Relaxed point defects in BeCN2 (I-42d)

Each is one defect in a periodic cell, named by the atoms that it adds and removes. Nearby atoms may have rearranged, and its site needn't be the most stable one. Unless it was free, the lattice is the bulk crystal's, which may come from another functional.

One interstitial N atom (Be32C32N65, charge +1), loosely relaxed in r2SCAN:
129
Lattice="0 -7.4949 -6.9507 -7.4949 0 -6.9507 7.4949 0 -6.9507" pbc="T T T"
N -0.922 -6.74 -18.255
Be -1.873 -5.626 -17.369
Be 1.872 -5.64 -17.393
N -2.977 -6.558 -16.503
N 0.778 -6.567 -16.515
N -0.758 -4.689 -16.52
Be 1.875 -3.764 -15.652
Be -5.624 -7.477 -15.619
Be -1.875 -7.494 -15.633
C -3.726 -5.61 -15.643
C 0.007 -5.628 -15.641
C 3.744 -5.627 -15.644
Be -1.859 -3.751 -15.645
C -0.001 -1.886 -15.639
N -0.932 -6.393 -14.774
N 2.814 -6.394 -14.773
N 0.94 -4.857 -14.776
N -2.795 -4.847 -14.778
N -0.935 -2.657 -14.766
N -4.692 -6.337 -14.742
Be 0.004 -7.492 -13.901
Be 3.749 -7.494 -13.9
C -1.865 -5.621 -13.904
C 1.877 -5.625 -13.903
Be 0.001 -3.762 -13.898
Be 3.747 -3.755 -13.904
C -1.897 -1.899 -13.893
C 1.896 -1.93 -13.901
N -6.541 -5.97 -13.226
N -2.636 -6.558 -13.033
N 1.108 -6.558 -13.034
N 4.857 -6.559 -13.033
N -1.106 -4.69 -13.031
N 2.646 -4.69 -13.031
N -4.778 -4.573 -13.043
N -2.652 -2.823 -13.031
N 1.112 -2.831 -13.029
N -1.152 -0.994 -13.02
N -6.535 -7.149 -12.841
C 1.876 -7.491 -12.163
Be -3.739 -5.623 -12.178
Be 0.004 -5.625 -12.161
Be 3.749 -5.624 -12.16
C -1.883 -3.76 -12.162
C 1.878 -3.763 -12.155
C -1.884 -0.013 -12.162
Be 7.351 -5.464 -12.131
Be -0.011 -1.919 -12.143
Be 3.792 -1.921 -12.139
C 1.972 -0.241 -12.078
N -4.694 -6.78 -11.325
N -0.933 -6.724 -11.292
N 2.813 -6.725 -11.294
N -6.54 -4.501 -11.307
N -2.818 -4.524 -11.292
N 0.938 -4.523 -11.288
N 4.693 -4.515 -11.297
N -4.683 -2.953 -11.278
N -0.949 -2.993 -11.293
N 2.822 -2.994 -11.279
N -2.815 -0.768 -11.287
N 0.962 -0.9 -11.186
C 0.007 -7.49 -10.423
C 3.745 -7.491 -10.421
Be -1.875 -5.624 -10.426
Be 1.883 -5.621 -10.424
C -0.007 -3.751 -10.428
C 3.767 -3.757 -10.426
C -3.749 -3.746 -10.426
Be -5.621 -1.859 -10.409
Be -1.88 -1.878 -10.422
Be 1.91 -1.934 -10.355
C 0.014 -0.027 -10.403
N -2.977 -6.56 -9.563
N 0.779 -6.551 -9.551
N -4.518 -4.7 -9.577
N -0.776 -4.686 -9.564
N 3.003 -4.683 -9.564
N -6.727 -2.812 -9.558
N -2.982 -2.812 -9.557
N 0.747 -2.812 -9.558
N 4.534 -2.812 -9.558
N -0.777 -0.935 -9.551
N 3.002 -0.938 -9.552
N -4.519 -0.922 -9.539
Be 1.91 -3.689 -8.755
Be -1.873 -7.49 -8.691
C 0.015 -5.596 -8.71
Be -1.88 -3.744 -8.688
C -3.75 -1.876 -8.688
C -0.007 -1.87 -8.687
C 3.766 -1.866 -8.689
Be 1.883 -0.002 -8.687
N 0.962 -4.722 -7.927
N -0.922 -6.377 -7.811
N -2.816 -4.855 -7.829
N -4.683 -2.669 -7.837
N -0.947 -2.629 -7.823
N 2.822 -2.628 -7.838
N -6.542 -1.124 -7.81
N -2.819 -1.099 -7.822
N 0.938 -1.099 -7.828
N 4.692 -1.108 -7.819
C -1.885 -5.61 -6.953
C 1.973 -5.383 -7.033
Be -0.01 -3.704 -6.967
Be 3.791 -3.701 -6.974
C -1.88 -1.862 -6.952
C 1.879 -1.86 -6.96
Be 7.354 -0.158 -6.979
Be -3.739 0 -6.932
N -1.154 -4.63 -6.094
N -2.649 -2.799 -6.086
N 1.112 -2.791 -6.087
N -4.779 -1.051 -6.073
N -1.105 -0.933 -6.085
N 2.646 -0.932 -6.085
C -1.897 -3.723 -5.221
C 1.896 -3.694 -5.214
Be 0.002 -1.86 -5.212
Be 3.747 -1.868 -5.207
C -1.864 -0.001 -5.21
N -0.935 -2.966 -4.349
N -2.795 -0.775 -4.34
N 0.941 -0.766 -4.339
C -0.001 -3.736 -3.475
Be -1.86 -1.871 -3.466
C -3.727 -0.013 -3.471
N -0.758 -0.933 -2.596

One interstitial N atom (Be32C32N65, charge +3), loosely relaxed in r2SCAN:
129
Lattice="0 -7.4949 -6.9507 -7.4949 0 -6.9507 7.4949 0 -6.9507" pbc="T T T"
N -0.948 -6.7 -18.249
C -0.007 -7.462 -17.365
Be -1.871 -5.616 -17.363
N -2.976 -6.559 -16.507
N 0.765 -6.551 -16.51
N -0.768 -4.677 -16.499
Be -1.865 -7.49 -15.65
C -0.005 -5.633 -15.653
Be 5.598 -7.484 -15.648
C -3.74 -5.628 -15.631
C 3.729 -5.618 -15.646
N -4.685 -6.394 -14.761
N -0.937 -6.403 -14.775
N 2.791 -6.388 -14.777
N -2.814 -4.864 -14.766
N 0.936 -4.845 -14.76
N -0.974 -2.609 -14.827
Be -0.255 -3.918 -14.117
Be -3.689 -7.47 -13.929
Be 3.721 -7.484 -13.904
C -1.9 -5.659 -13.911
C 1.866 -5.648 -13.891
N -6.405 -6.551 -13.041
N -2.648 -6.572 -13.036
N 1.097 -6.563 -13.033
N 4.823 -6.529 -13.04
N -4.865 -4.685 -13.038
N -1.146 -4.722 -13.028
N 2.672 -4.732 -13.013
N -2.647 -2.807 -13.038
N -1.175 -0.872 -13.045
N 1.367 -2.997 -12.888
N 0.231 -2.778 -12.943
C -5.652 -7.462 -12.178
C 5.571 -7.441 -12.168
Be -0.013 -5.663 -12.157
Be -3.767 -5.627 -12.173
C -1.921 -3.774 -12.173
C 5.62 -3.75 -12.162
Be 3.766 -1.902 -12.166
Be 3.78 -5.645 -12.124
C 2.001 -3.952 -11.967
Be -0.289 -1.608 -11.946
N -4.702 -6.731 -11.316
N -0.951 -6.737 -11.296
N 2.803 -6.727 -11.288
N -6.567 -4.513 -11.3
N -2.828 -4.527 -11.3
N 4.694 -4.523 -11.278
N -4.691 -2.977 -11.305
N -0.952 -3.038 -11.271
N 0.933 -0.759 -11.307
N -2.823 -0.748 -11.305
N 0.952 -4.588 -11.239
N 2.838 -3.031 -11.238
C 3.744 -7.485 -10.431
Be 1.895 -5.674 -10.362
Be -5.629 -5.611 -10.435
Be -1.889 -5.636 -10.423
C 0.01 -3.779 -10.371
C 3.782 -3.765 -10.38
C -3.764 -3.748 -10.443
Be 1.87 -1.879 -10.401
Be 5.606 -1.875 -10.435
Be -1.916 -1.837 -10.401
C 3.729 -0.005 -10.434
N -3.002 -6.557 -9.568
N -4.527 -4.671 -9.56
N -6.738 -2.803 -9.571
N -2.971 -2.815 -9.581
N 0.763 -2.821 -9.554
N -4.506 -0.93 -9.576
N -0.768 -0.938 -9.581
N 2.966 -0.941 -9.566
N 0.751 -6.575 -9.544
N -0.773 -4.695 -9.55
N 2.993 -4.695 -9.531
N 4.514 -2.807 -9.547
Be 1.91 -7.431 -8.737
C -0.013 -5.626 -8.675
Be -1.879 -3.752 -8.684
Be 1.877 -3.752 -8.667
Be 5.58 -3.763 -8.721
Be -5.634 -3.734 -8.71
C -3.702 -1.856 -8.746
C -0.004 -1.877 -8.682
C 3.731 -1.87 -8.684
Be 1.864 -0.005 -8.688
N -4.691 -2.572 -7.867
N -0.96 -6.381 -7.822
N 0.928 -4.856 -7.821
N -2.832 -4.843 -7.832
N -0.941 -2.646 -7.828
N 2.803 -2.639 -7.818
N -6.581 -1.096 -7.806
N -2.801 -1.104 -7.84
N 0.927 -1.108 -7.827
N 4.658 -1.092 -7.825
C -5.455 -1.57 -7.234
C -1.894 -5.602 -6.956
C 1.862 -5.612 -6.951
Be 3.728 -3.748 -6.95
C -1.867 -1.875 -6.959
C 5.577 -1.846 -6.967
Be -0.037 -7.448 -6.943
Be -3.739 -3.735 -6.95
Be -0.005 -3.745 -6.948
C 1.864 -1.872 -6.95
Be -0.005 -0.015 -6.95
N -1.12 -4.679 -6.089
N -2.648 -2.812 -6.09
N 1.099 -2.809 -6.087
N -4.889 -0.958 -6.124
N -1.111 -0.945 -6.085
N 2.633 -0.932 -6.083
Be -0.015 -5.6 -5.217
C 1.862 -3.744 -5.221
Be -0.004 -1.878 -5.217
Be 3.727 -1.868 -5.219
C -1.88 -0.017 -5.217
C 1.864 -0.005 -5.214
N -2.833 -0.777 -4.356
N -0.948 -2.976 -4.349
N 0.93 -0.768 -4.346
C -0.008 -3.745 -3.494
Be 1.87 -1.872 -3.498
C -0.012 -0.007 -3.485
N -0.779 -0.934 -2.62
C -0.025 -1.876 -1.802

One interstitial N atom (Be32C32N65, charge -1), loosely relaxed in r2SCAN:
129
Lattice="0 -7.4949 -6.9507 -7.4949 0 -6.9507 7.4949 0 -6.9507" pbc="T T T"
Be -0.022 -5.664 -19.051
N -0.96 -6.769 -18.202
C -3.741 -7.493 -17.362
Be -1.839 -5.625 -17.409
Be 1.873 -5.645 -17.379
N -2.908 -6.536 -16.568
N 0.763 -6.573 -16.493
N -0.748 -4.686 -16.531
Be -1.888 -7.485 -15.623
C 0.004 -5.625 -15.64
C 3.753 -5.625 -15.629
Be 1.879 -3.757 -15.635
C 0.002 -1.919 -15.629
Be -5.687 -7.402 -15.432
N -4.483 -6.206 -14.972
N -0.932 -6.385 -14.764
N 2.816 -6.396 -14.761
N 0.94 -4.857 -14.766
N -2.724 -4.782 -14.81
N -0.945 -2.676 -14.765
Be 0.004 -7.492 -13.897
Be -3.819 -7.42 -13.922
N -6.036 -6.631 -13.906
C -1.863 -5.598 -13.913
C 1.879 -5.624 -13.892
Be -0.004 -3.761 -13.884
Be -3.717 -3.74 -13.916
Be 3.752 -3.748 -13.89
C -1.878 -1.894 -13.887
C 1.85 -1.908 -13.887
Be -0.017 -0.036 -13.909
N -4.831 -4.666 -13.07
N 1.108 -6.558 -13.025
N 4.864 -6.565 -13.023
N -2.655 -6.541 -13.044
N -1.102 -4.69 -13.015
N 2.647 -4.689 -13.021
N -2.653 -2.825 -13.024
N 1.095 -2.839 -13.012
N -1.124 -0.975 -13.025
N -6.59 -6.823 -12.717
C -1.879 -7.484 -12.169
Be -3.789 -5.644 -12.178
Be 3.763 -5.622 -12.156
C -1.887 -3.76 -12.155
Be -3.752 -1.885 -12.152
Be 0.005 -5.621 -12.144
C 1.875 -3.751 -12.15
Be -0.013 -1.897 -12.137
C -1.875 -0.028 -12.148
C 1.815 -0.145 -12.006
N -4.697 -6.778 -11.257
N -0.936 -6.721 -11.291
N 2.819 -6.725 -11.288
N -6.542 -4.528 -11.308
N -2.829 -4.532 -11.291
N 0.944 -4.519 -11.273
N 4.72 -4.497 -11.328
N -4.69 -2.978 -11.289
N -0.957 -2.985 -11.287
N 2.823 -2.96 -11.304
N -2.825 -0.79 -11.287
N 0.923 -0.886 -11.148
C 3.786 -3.711 -10.475
C 0.01 -7.49 -10.407
Be -1.881 -5.624 -10.423
Be 1.9 -5.621 -10.399
C -7.471 -3.752 -10.444
C -3.758 -3.754 -10.423
C -0.014 -3.743 -10.422
Be -5.616 -1.857 -10.395
Be -1.892 -1.883 -10.406
Be 1.885 -1.911 -10.362
C -0.024 -0.042 -10.378
C 3.761 -0.005 -10.409
N -4.519 -4.698 -9.554
N -0.791 -4.675 -9.569
N 3.063 -4.626 -9.636
N -6.72 -2.832 -9.565
N 0.745 -2.804 -9.562
N 4.552 -2.785 -9.582
N -2.966 -6.563 -9.541
N 0.766 -6.541 -9.546
N -2.988 -2.818 -9.547
N -4.522 -0.919 -9.52
N -0.796 -0.948 -9.514
N 3.006 -0.943 -9.538
C 3.887 -5.528 -8.812
Be 1.903 -3.686 -8.775
Be -1.852 -7.494 -8.671
C 0.004 -5.578 -8.709
Be -1.885 -3.745 -8.678
Be 5.664 -3.723 -8.717
C -3.762 -1.865 -8.675
C -0.012 -1.882 -8.677
C 3.777 -1.867 -8.689
Be 1.881 -0.006 -8.681
N 0.967 -4.709 -7.955
N -0.933 -6.368 -7.81
N -2.813 -4.851 -7.808
N -4.685 -2.661 -7.807
N -0.943 -2.643 -7.808
N 2.83 -2.642 -7.836
N -6.594 -1.203 -7.818
N -2.832 -1.093 -7.806
N 0.94 -1.108 -7.818
N 4.698 -1.111 -7.808
C 2.02 -5.453 -7.23
Be 0.025 -3.741 -6.966
C -1.88 -1.859 -6.951
C 1.886 -1.873 -6.957
C -1.858 -5.623 -6.949
Be 3.76 -0.003 -6.939
N -1.076 -4.694 -6.086
N -2.628 -2.805 -6.088
N 1.118 -2.804 -6.09
N -1.104 -0.925 -6.083
N 2.652 -0.939 -6.079
N -4.883 -0.976 -6.037
C 1.882 -3.751 -5.234
C -1.844 -3.738 -5.23
Be -3.746 -1.868 -5.221
Be 0.014 -1.864 -5.214
C 1.881 0.001 -5.202
N -0.913 -2.97 -4.358
N -2.802 -0.766 -4.349
N 0.944 -0.765 -4.336
Be -1.849 -1.857 -3.486
N -0.758 -0.945 -2.598

One interstitial N atom (Be32C32N65, charge -3), loosely relaxed in r2SCAN:
129
Lattice="0 -7.4949 -6.9507 -7.4949 0 -6.9507 7.4949 0 -6.9507" pbc="T T T"
N -0.955 -6.684 -18.221
C -0.004 -7.489 -17.383
C 3.723 -7.483 -17.373
Be -1.876 -5.615 -17.355
Be 1.871 -5.623 -17.364
N -2.994 -6.559 -16.501
N 0.765 -6.567 -16.51
N -0.755 -4.706 -16.526
C -3.76 -5.624 -15.627
C 0.002 -5.635 -15.642
C 3.717 -5.636 -15.639
Be 1.869 -3.738 -15.621
N -0.963 -2.636 -15.138
N -4.693 -6.397 -14.764
N -0.946 -6.422 -14.787
N 2.794 -6.41 -14.765
N -2.818 -4.862 -14.774
N 0.946 -4.869 -14.783
Be -0.001 -3.734 -14.009
Be -3.746 -7.492 -13.896
Be -0.007 -7.493 -13.895
C -1.889 -5.66 -13.89
C -5.626 -5.622 -13.89
C 1.878 -5.632 -13.909
C 5.599 -5.62 -13.909
Be -3.742 -3.735 -13.888
Be -0.013 -0.009 -13.885
C -1.685 -1.964 -13.725
N -1.094 -4.827 -13.083
N -0.725 -2.736 -13.129
N -6.39 -6.557 -13.029
N -2.673 -6.589 -13.031
N 1.106 -6.56 -13.038
N 4.8 -6.503 -13.028
N -4.859 -4.684 -13.042
N 2.689 -4.727 -13.043
N -2.714 -2.802 -13.016
N 1.375 -2.825 -13.018
N -1.151 -0.736 -12.976
C -1.549 -3.541 -12.405
C -5.616 -7.487 -12.154
C -1.888 -7.489 -12.153
C 1.872 -7.493 -12.172
C 5.582 -7.418 -12.161
Be -0.002 -5.614 -12.173
Be 3.74 -5.618 -12.154
Be 7.487 -5.627 -12.165
C 5.616 -3.75 -12.155
C 1.966 -3.747 -12.184
Be -3.746 -5.595 -12.129
Be -3.753 -1.893 -12.141
Be 0.016 -1.879 -12.119
Be 3.762 -1.864 -12.136
N -4.7 -6.715 -11.296
N -0.944 -6.702 -11.305
N 2.799 -6.718 -11.291
N -6.562 -4.535 -11.312
N 0.948 -4.519 -11.304
N 4.683 -4.522 -11.28
N -4.709 -2.994 -11.296
N 2.846 -2.998 -11.273
N 0.942 -0.757 -11.293
N -2.829 -0.745 -11.281
N -2.945 -4.608 -11.178
N -0.931 -3.008 -11.087
C -0.005 -7.466 -10.446
C 3.73 -7.494 -10.422
Be -1.924 -5.589 -10.427
Be 1.862 -5.613 -10.423
C -7.479 -3.76 -10.441
C -3.772 -3.826 -10.423
C 0.006 -3.759 -10.373
C 3.74 -3.739 -10.405
Be -1.893 -1.893 -10.408
Be 1.864 -1.887 -10.443
Be 5.621 -1.872 -10.381
N -3.004 -6.564 -9.551
N 0.777 -6.558 -9.553
N -6.685 -2.813 -9.621
N -3.003 -2.813 -9.552
N 4.477 -2.812 -9.567
N -4.529 -0.935 -9.557
N -0.768 -0.936 -9.557
N 2.921 -0.938 -9.607
N -4.582 -4.691 -9.493
N -0.751 -4.718 -9.518
N 2.967 -4.69 -9.545
N 0.789 -2.819 -9.521
C -0.009 -5.641 -8.673
Be -1.885 -3.756 -8.72
Be 1.878 -3.746 -8.66
Be 5.598 -3.75 -8.749
C -3.746 -1.887 -8.702
C 0.005 -1.873 -8.684
C 3.721 -1.82 -8.692
Be -5.64 -0.021 -8.666
Be -1.875 -0.007 -8.698
Be 1.868 -0.007 -8.696
Be 5.586 -0.025 -8.69
N 4.573 -1.027 -7.917
N -0.947 -6.406 -7.814
N -2.815 -4.855 -7.838
N 0.931 -4.862 -7.806
N -4.648 -2.634 -7.835
N -0.942 -2.646 -7.822
N 2.793 -2.635 -7.813
N -6.558 -1.126 -7.791
N -2.809 -1.101 -7.826
N 0.928 -1.097 -7.811
Be -3.736 -3.759 -6.969
Be -0.007 -3.75 -6.95
C -1.878 -1.872 -6.953
Be 3.742 -0.018 -6.97
C -5.541 -1.891 -6.916
C 1.871 -1.875 -6.946
N -1.114 -4.682 -6.086
N -2.648 -2.811 -6.08
N 1.091 -2.811 -6.082
N -4.805 -0.903 -6.064
N -1.11 -0.941 -6.076
N 2.639 -0.942 -6.071
C 1.873 -3.751 -5.215
Be -0.005 -1.871 -5.202
N 0.939 -0.753 -4.359
N -0.941 -2.982 -4.341
N -2.811 -0.765 -4.326
Be 1.885 -1.881 -3.502
N -0.742 -0.89 -2.664
C -0.005 -1.893 -1.837

One interstitial N atom (Be32C32N65, charge +2, atomic moments summing to 0.8 μB), loosely relaxed in r2SCAN:
129
Lattice="0 -7.4949 -6.9507 -7.4949 0 -6.9507 7.4949 0 -6.9507" pbc="T T T"
N -0.952 -6.707 -18.249
C -0.014 -7.476 -17.369
Be -1.878 -5.621 -17.365
Be 1.865 -5.614 -17.374
N -2.99 -6.559 -16.51
N 0.76 -6.559 -16.51
N -0.774 -4.682 -16.496
C -0.013 -5.639 -15.649
C 3.739 -5.62 -15.643
N -4.695 -6.39 -14.773
N -0.951 -6.41 -14.771
N 2.796 -6.389 -14.777
N -2.833 -4.869 -14.771
N 0.928 -4.855 -14.756
N -0.982 -2.611 -14.814
Be -0.268 -3.965 -14.061
Be -3.725 -7.478 -13.923
Be 3.722 -7.484 -13.902
C -1.929 -5.668 -13.9
C 1.871 -5.642 -13.896
N -6.394 -6.554 -13.034
N -2.67 -6.586 -13.034
N 1.1 -6.56 -13.035
N 4.826 -6.53 -13.04
N -4.865 -4.685 -13.035
N -1.185 -4.749 -13.029
N 2.68 -4.714 -13.031
N -2.658 -2.81 -13.036
N 0.201 -2.823 -13.03
N 1.419 -2.81 -13.021
N -1.181 -0.874 -13.044
C -5.623 -7.472 -12.172
C 5.568 -7.45 -12.166
Be -3.773 -5.632 -12.165
Be -0.015 -5.645 -12.169
C -1.927 -3.775 -12.165
Be 3.77 -5.637 -12.136
C 2.005 -3.865 -12.072
Be -0.257 -1.653 -12.007
N -4.699 -6.725 -11.292
N -0.947 -6.73 -11.297
N 2.799 -6.725 -11.296
N -6.567 -4.515 -11.293
N -2.837 -4.527 -11.295
N 0.948 -4.523 -11.314
N 4.692 -4.519 -11.283
N -4.695 -2.979 -11.299
N -0.976 -3.01 -11.263
N 2.846 -3.004 -11.269
N -2.831 -0.753 -11.299
N 0.93 -0.765 -11.312
C -0.004 -7.493 -10.432
C 3.732 -7.488 -10.426
Be -1.884 -5.63 -10.424
Be 1.875 -5.643 -10.408
C 0.006 -3.753 -10.406
C 3.772 -3.76 -10.397
C -3.766 -3.748 -10.433
Be 1.871 -1.875 -10.419
Be 5.623 -1.873 -10.416
Be -1.917 -1.846 -10.402
C 3.739 -0.001 -10.427
N -2.994 -6.558 -9.56
N 0.761 -6.559 -9.558
N -4.526 -4.678 -9.553
N -0.764 -4.689 -9.565
N 2.976 -4.687 -9.553
N -6.729 -2.809 -9.552
N -2.983 -2.814 -9.572
N 0.768 -2.813 -9.567
N -4.519 -0.934 -9.564
N -0.774 -0.939 -9.574
N 2.969 -0.941 -9.566
N 4.511 -2.808 -9.547
Be -1.885 -7.485 -8.691
Be 1.876 -7.472 -8.702
C -0.004 -5.622 -8.686
C 3.733 -5.628 -8.691
Be 5.577 -3.772 -8.712
Be -5.626 -3.745 -8.693
Be -1.872 -3.748 -8.696
Be 1.87 -3.749 -8.68
C -3.723 -1.86 -8.718
C -0.003 -1.876 -8.689
C 3.728 -1.872 -8.686
Be -1.879 0 -8.697
Be 1.865 -0.006 -8.689
N -0.947 -6.385 -7.823
N 0.93 -4.851 -7.825
N -2.813 -4.846 -7.836
N -4.653 -2.617 -7.846
N -0.939 -2.644 -7.83
N 2.8 -2.642 -7.821
N -6.549 -1.098 -7.798
N -2.804 -1.104 -7.834
N 0.927 -1.106 -7.826
N 4.657 -1.095 -7.826
C -1.883 -5.607 -6.958
C 1.863 -5.615 -6.953
Be 3.722 -3.751 -6.951
Be -3.712 -3.748 -6.961
Be -0.004 -3.746 -6.951
C -1.869 -1.874 -6.957
C 1.862 -1.874 -6.952
C 5.57 -1.848 -6.957
C -5.492 -1.749 -7.041
Be -0.014 -7.467 -6.945
Be -0.009 -0.012 -6.947
N -1.111 -4.68 -6.087
N -2.641 -2.81 -6.083
N 1.096 -2.81 -6.085
N -4.814 -0.902 -6.091
N -1.112 -0.942 -6.081
N 2.63 -0.935 -6.084
Be -0.009 -5.609 -5.215
C -1.87 -3.748 -5.21
C 1.861 -3.745 -5.216
Be -3.712 -1.872 -5.203
Be -0.004 -1.876 -5.212
Be 3.723 -1.87 -5.213
C -1.884 -0.013 -5.211
C 1.863 -0.004 -5.213
N -0.941 -2.978 -4.339
N -2.812 -0.775 -4.333
N 0.931 -0.77 -4.344
C -0.004 -3.745 -3.479
Be 1.87 -1.872 -3.482
N -0.762 -0.931 -2.602
C 0.004 -1.871 -1.759

One interstitial N atom (Be32C32N65, charge -2, atomic moments summing to 0.8 μB), loosely relaxed in r2SCAN:
129
Lattice="0 -7.4949 -6.9507 -7.4949 0 -6.9507 7.4949 0 -6.9507" pbc="T T T"
Be -0.009 -5.632 -19.11
N -0.96 -6.662 -18.186
Be 1.887 -5.646 -17.37
Be -1.874 -5.606 -17.339
N -0.722 -4.751 -16.565
N 0.79 -6.599 -16.512
N -3.004 -6.538 -16.47
C 0.025 -5.651 -15.661
C -3.759 -5.608 -15.609
C 3.736 -5.649 -15.632
N -0.73 -2.901 -15.223
N -4.695 -6.387 -14.753
N -0.932 -6.41 -14.789
N 2.82 -6.427 -14.753
N 0.981 -4.902 -14.795
N -2.804 -4.839 -14.759
Be 0.08 -3.766 -14.035
Be -3.744 -7.492 -13.889
Be 3.748 -7.485 -13.878
C -5.631 -5.627 -13.884
C -1.859 -5.623 -13.905
C 1.886 -5.647 -13.907
C 5.592 -5.605 -13.891
C 1.906 -1.899 -13.882
Be -3.749 -3.741 -13.849
N -0.926 -2.522 -13.498
N -1.056 -4.731 -13.101
N -6.399 -6.573 -13.028
N -2.642 -6.565 -13.037
N 1.105 -6.561 -13.033
N 4.775 -6.464 -12.993
N -4.857 -4.698 -13.037
N 2.668 -4.707 -13.035
N 1.224 -2.857 -13.024
N -2.814 -2.755 -12.896
N -1.27 -0.692 -12.866
C -1.537 -3.43 -12.566
Be -0.015 -1.866 -12.261
C -1.873 -7.487 -12.161
C 1.866 -7.48 -12.154
Be -0.009 -5.604 -12.167
C -5.613 -3.765 -12.163
C 1.921 -3.758 -12.171
C 5.622 -3.749 -12.156
C 1.879 -0.009 -12.154
C 5.535 -7.342 -12.06
Be -3.73 -5.603 -12.124
Be 3.715 -5.586 -12.131
Be 3.758 -1.872 -12.149
Be -3.817 -1.879 -12.026
N -4.685 -6.744 -11.289
N -0.939 -6.714 -11.303
N 2.783 -6.699 -11.266
N -6.548 -4.554 -11.33
N 0.95 -4.52 -11.298
N 4.681 -4.51 -11.27
N -4.719 -3.023 -11.274
N -0.89 -2.955 -11.286
N 2.829 -2.989 -11.282
N 0.931 -0.772 -11.314
N -2.932 -4.614 -11.184
N -2.861 -0.693 -11.22
C -7.446 -3.786 -10.464
C -0.006 -7.486 -10.436
C 3.71 -7.469 -10.375
Be -1.921 -5.59 -10.437
Be 1.854 -5.61 -10.401
C -3.762 -3.849 -10.425
C 0.004 -3.743 -10.443
C 3.742 -3.736 -10.405
Be -1.888 -1.893 -10.45
Be 1.865 -1.881 -10.432
Be 5.642 -1.886 -10.409
C -0.005 -0.005 -10.427
C 3.754 -0.011 -10.414
N -6.614 -2.825 -9.689
N -0.769 -4.685 -9.56
N -2.993 -2.816 -9.563
N 4.508 -2.814 -9.552
N -0.774 -0.946 -9.561
N -2.976 -6.602 -9.526
N 0.763 -6.56 -9.542
N -4.56 -4.722 -9.492
N 2.966 -4.674 -9.535
N 0.777 -2.813 -9.548
N 2.983 -0.958 -9.548
N -4.543 -0.932 -9.536
Be 5.63 -3.797 -8.774
C -7.434 -1.973 -8.815
C -0.016 -5.621 -8.686
Be -5.603 -3.763 -8.696
Be -1.887 -3.751 -8.718
Be 1.866 -3.745 -8.666
C -3.745 -1.886 -8.694
C 0 -1.879 -8.691
C 3.761 -1.884 -8.659
Be -1.877 -0.006 -8.689
Be 1.886 -0.024 -8.682
Be 5.647 -0.033 -8.677
Be -5.651 -0.02 -8.648
N -0.951 -6.394 -7.806
N -2.814 -4.854 -7.831
N 0.924 -4.859 -7.809
N -4.666 -2.646 -7.827
N -0.94 -2.648 -7.822
N 2.814 -2.646 -7.801
N -6.571 -1.145 -7.785
N -2.809 -1.106 -7.818
N 0.939 -1.108 -7.81
N 4.719 -1.103 -7.793
Be -3.743 -3.757 -6.964
C -1.874 -1.877 -6.951
Be -0.006 -3.749 -6.947
C 1.878 -1.877 -6.934
Be -0.001 -0.003 -6.948
Be 7.443 -0.014 -6.916
C 5.453 -1.709 -6.651
N -1.114 -4.683 -6.081
N -2.646 -2.815 -6.079
N 1.102 -2.815 -6.082
N -4.831 -0.937 -6.071
N -1.102 -0.943 -6.081
N 2.646 -0.935 -6.054
Be 0.003 -1.876 -5.206
N 0.938 -0.753 -4.356
N -0.924 -2.997 -4.35
N -2.8 -0.777 -4.338
Be 1.903 -1.879 -3.52
N -0.734 -0.946 -2.647
